Relaxed structures from a DFT study of interstitial H in B4C (Cm)

They can include metastable forms and reference structures, such as a clean host or a free molecule. Learned potentials proposed many of the starting structures, and made any amorphous part.

A periodic cell (B96C24H, charge -1), relaxed in DD-RSH-CAM:
121
Lattice="-4.8622 0 8.8409 -8.7521 -5.594 -0.0004 8.7521 -5.594 0.0004" pbc="T T T"
B -8.75 -5.593 0.003
B 0.004 -5.598 0.003
B 0.874 -9.749 0.525
B -3.499 -6.956 0.518
B 0.875 -7.035 0.527
B 5.213 -6.955 0.511
B -3.54 -4.235 0.513
B 0.882 -4.16 0.528
B 5.253 -4.232 0.517
B 0.882 -1.435 0.529
B -1.992 -9.293 1.338
B -1.99 -7.494 1.336
B -6.359 -6.484 1.332
B 2.371 -6.505 1.335
B -6.379 -4.689 1.328
B 2.393 -4.71 1.332
B -2.049 -3.716 1.322
B -2.046 -1.884 1.318
B -0.562 -10.276 1.428
B -4.939 -7.479 1.427
B 3.777 -7.487 1.414
B -0.564 -6.502 1.43
B -0.582 -4.689 1.427
B -4.978 -3.696 1.417
B 3.812 -3.705 1.429
B -0.583 -0.901 1.432
H -0.567 -2.788 2.077
B 0.946 -9.77 2.273
B -3.425 -6.967 2.268
B 0.943 -7.011 2.275
B 5.299 -6.967 2.259
B -3.456 -4.218 2.261
B 5.326 -4.22 2.266
B 1.004 -4.148 2.283
B 1.007 -1.445 2.282
B -2.55 -8.391 2.786
B -6.917 -5.595 2.783
B 1.833 -5.592 2.786
B -2.608 -2.796 2.815
B -4.344 -8.391 2.909
B -8.717 -5.613 2.903
B 0.032 -5.573 2.904
B -4.373 -2.795 2.898
C 1.081 -8.391 3.096
C -3.296 -5.594 3.089
C 5.456 -5.593 3.089
C 1.183 -2.796 3.123
B -0.303 -2.8 3.201
B -0.266 -8.391 3.567
B -4.637 -5.591 3.572
B 4.115 -5.598 3.572
C -1.579 -2.8 4.042
C -1.605 -8.391 4.077
C -5.976 -5.593 4.083
C 2.777 -5.597 4.084
B -6.782 -8.391 4.431
C -5.056 -8.391 4.41
C -9.447 -5.606 4.389
B -2.418 -5.583 4.411
C -0.693 -5.585 4.392
B -6.81 -2.799 4.421
C -5.088 -2.8 4.392
B -2.42 -0.014 4.411
B -1.554 -9.76 4.936
B -1.554 -7.025 4.938
B 2.818 -6.958 4.944
B -5.935 -4.234 4.945
B 2.833 -4.233 4.95
B -1.543 -4.126 4.917
B -1.545 -1.471 4.915
B -5.916 -6.955 4.953
B -8.8 -6.508 5.75
B -0.045 -4.69 5.749
B -2.992 -10.287 5.846
B -4.413 -9.296 5.769
B -4.41 -7.495 5.768
B -2.995 -6.491 5.847
B -0.053 -6.492 5.762
B -8.802 -4.706 5.755
B -2.99 -4.675 5.838
B -4.428 -3.7 5.762
B -4.425 -1.904 5.757
B -2.992 -0.917 5.84
B -7.364 -7.482 5.852
B 1.374 -7.479 5.851
B -7.381 -3.705 5.854
B 1.385 -3.702 5.854
B -1.483 -9.771 6.684
B -5.849 -6.968 6.698
B -1.487 -7.012 6.684
B 2.894 -6.967 6.693
B -5.862 -4.22 6.694
B -1.48 -4.164 6.677
B 2.9 -4.222 6.695
B -1.482 -1.431 6.676
B -4.973 -8.393 7.214
B -9.362 -5.604 7.198
B -0.612 -5.586 7.2
B -4.986 -2.797 7.212
B -6.77 -8.392 7.326
B -11.155 -5.599 7.316
B -2.407 -5.588 7.316
B -6.788 -2.795 7.327
C -1.366 -8.391 7.495
C -5.729 -5.592 7.522
C 3.024 -5.595 7.522
C -1.348 -2.797 7.515
B -2.698 -8.389 8.011
B -7.077 -5.59 7.994
B 1.676 -5.597 7.995
B -2.694 -2.797 7.99
C -4.04 -8.39 8.51
C -8.422 -5.596 8.492
C 0.33 -5.591 8.492
C -4.034 -2.797 8.499
B -9.232 -8.391 8.836
C -7.502 -8.391 8.811
B -0.515 -8.393 8.827
C -11.888 -5.594 8.806
C -3.133 -5.595 8.809
C -7.527 -2.799 8.81
